Relaxed surfaces of Ca4CN4 (Pnma)

Miller indices refer to the conventional cell with roughly a = 11.4 Å, b = 3.6 Å, c = 13.9 Å. A slab's termination, or an adsorbate's site, needn't be the most stable one. Unless it was free, the lattice is the bulk crystal's, which may come from another functional.

A (001) slab (4 C, 16 Ca and 16 N atoms), relaxed in r2SCAN with the first 14 atoms held:
36
Lattice="3.5555 0 0 0 11.4138 0 0 0 28.5714" pbc="T T F"
C 0.889 4.113 12.034
Ca 2.667 7.117 12.424
N 2.667 11.411 12.44
N 0.889 5.185 12.649
Ca 0.889 1.293 13.203
N 0.889 8.369 13.38
Ca 2.667 9.813 14.141
Ca 2.667 4.106 14.431
N 0.889 2.662 15.191
Ca 0.889 7 15.368
N 0.889 10.892 15.922
Ca 2.667 1.41 16.147
N 2.667 5.704 16.131
C 0.889 9.82 16.538
Ca 0.889 1.897 7.569
N 2.667 3.037 8.429
Ca 2.667 10.204 8.521
N 0.889 0.048 9.083
Ca 0.889 4.512 9.205
N 2.667 6.211 9.57
C 2.667 7.398 9.834
N 2.667 8.577 10.23
Ca 2.667 1.517 10.291
N 0.889 3.048 11.412
Ca 0.889 10.023 11.413
Ca 0.889 4.316 17.158
N 0.889 8.755 17.159
N 2.667 2.87 18.341
Ca 2.667 7.224 18.28
C 2.667 1.691 18.738
N 2.667 0.504 19.001
Ca 0.889 10.219 19.366
N 0.889 5.755 19.489
Ca 2.667 4.497 20.051
N 2.667 8.744 20.142
Ca 0.889 7.604 21.002

A (101) slab (8 C, 32 Ca and 32 N atoms), relaxed in r2SCAN:
72
Lattice="3.5555 0 0 0 17.9402 0 0 0 34.7491" pbc="T T F"
Ca 0.889 0.344 7.48
N 2.667 16.553 7.843
N 2.667 1.798 8.173
Ca 0.889 3.309 8.594
C 2.667 16.522 9.06
N 2.667 4.343 10.12
N 2.667 16.52 10.312
Ca 2.667 1.085 10.48
C 2.667 5.491 10.608
Ca 2.667 14.136 10.626
N 2.667 6.592 11.135
Ca 0.889 8.446 11.714
N 0.889 1.309 11.947
N 0.889 13.933 12.033
Ca 0.889 3.654 12.13
N 2.667 10.022 12.148
Ca 0.889 16.721 12.198
Ca 0.889 11.48 12.336
Ca 2.667 6.301 13.596
Ca 2.667 1.349 13.688
N 2.667 3.883 13.756
Ca 2.667 14.308 13.75
N 2.667 16.611 13.903
N 0.889 7.674 14.122
Ca 2.667 9.41 14.444
N 0.889 11.358 14.97
Ca 0.889 3.954 15.324
C 0.889 12.535 15.318
Ca 0.889 16.85 15.402
N 0.889 1.419 15.647
N 0.889 13.728 15.664
Ca 0.889 7.435 16.408
N 2.667 5.35 16.684
C 0.889 1.653 16.857
N 2.667 8.959 17.035
Ca 0.889 10.48 17.35
Ca 2.667 14.722 17.399
N 0.889 16.243 17.714
C 2.667 5.609 17.892
N 0.889 1.911 18.065
Ca 2.667 17.767 18.341
N 2.667 5.843 19.102
N 2.667 11.473 19.085
Ca 2.667 8.352 19.347
Ca 2.667 3.308 19.425
C 2.667 12.667 19.431
N 2.667 13.844 19.779
Ca 0.889 15.792 20.305
N 2.667 17.528 20.627
N 0.889 8.59 20.846
N 0.889 3.378 20.994
Ca 0.889 10.894 20.999
Ca 0.889 5.913 21.062
Ca 0.889 0.961 21.153
Ca 2.667 13.721 22.413
Ca 2.667 3.608 22.619
Ca 2.667 8.481 22.551
N 0.889 15.18 22.601
N 2.667 11.269 22.716
N 2.667 5.953 22.802
Ca 2.667 16.756 23.035
N 0.889 0.669 23.614
C 0.889 1.771 24.141
Ca 0.889 11.066 24.123
Ca 0.889 6.176 24.269
N 0.889 8.682 24.437
N 0.889 2.919 24.629
C 0.889 8.68 25.689
Ca 2.667 3.952 26.155
N 0.889 5.463 26.576
N 0.889 8.648 26.906
Ca 2.667 6.918 27.269

A (102) slab (8 C, 32 Ca and 32 N atoms), relaxed in r2SCAN with the first 36 atoms held:
72
Lattice="3.5555 0 0 0 26.696 0 0 0 29.4331" pbc="T T F"
Ca 2.667 1.46 11.996
Ca 0.889 11.313 12.394
N 0.889 22.768 12.364
Ca 0.889 8.118 12.464
Ca 0.889 4.503 12.618
N 2.667 9.747 12.562
N 2.667 25.856 13.137
N 2.667 19.063 13.334
N 2.667 6.272 13.428
Ca 0.889 20.567 13.354
Ca 0.889 17.341 13.532
N 2.667 12.849 13.588
C 2.667 14.085 13.618
N 2.667 15.317 13.636
N 0.889 2.304 13.839
Ca 2.667 23.608 13.763
C 2.667 6.87 14.51
Ca 0.889 26.569 14.462
C 0.889 2.89 14.923
Ca 2.667 9.887 14.971
N 2.667 7.456 15.594
Ca 0.889 12.848 15.67
N 0.889 21.139 15.797
C 0.889 22.371 15.816
N 0.889 23.607 15.845
Ca 2.667 19.115 15.901
N 0.889 3.488 16.005
Ca 2.667 15.889 16.079
N 0.889 17.393 16.099
N 0.889 10.6 16.296
Ca 2.667 5.257 16.815
N 0.889 0.013 16.871
Ca 2.667 1.642 16.969
Ca 2.667 25.143 17.039
N 2.667 13.688 17.069
Ca 0.889 8.299 17.437
N 0.889 22.32 9.097
C 0.889 23.532 9.072
N 0.889 24.782 9.175
Ca 2.667 26.464 9.154
Ca 0.889 3.044 9.802
N 0.889 11.127 9.886
Ca 2.667 6.241 10.004
Ca 2.667 9.468 10.055
C 0.889 12.347 10.089
N 0.889 7.616 10.263
N 0.889 0.833 10.412
N 0.889 13.509 10.475
Ca 2.667 22.27 10.787
Ca 2.667 15.148 10.987
Ca 2.667 18.258 10.986
N 2.667 3.917 11.068
N 0.889 16.865 11.124
Ca 0.889 25.268 11.647
Ca 2.667 11.188 17.786
N 2.667 19.591 18.309
N 0.889 5.843 18.365
Ca 0.889 18.197 18.447
Ca 0.889 21.308 18.446
Ca 0.889 14.185 18.646
N 2.667 8.927 19.022
N 2.667 22.946 18.958
N 2.666 2.144 19.17
C 2.667 24.108 19.344
Ca 0.889 0.292 19.378
Ca 0.889 3.519 19.429
N 2.667 25.328 19.548
Ca 2.666 6.715 19.631
Ca 0.888 9.992 20.279
N 2.666 11.674 20.258
N 2.667 14.136 20.336
C 2.666 12.924 20.361
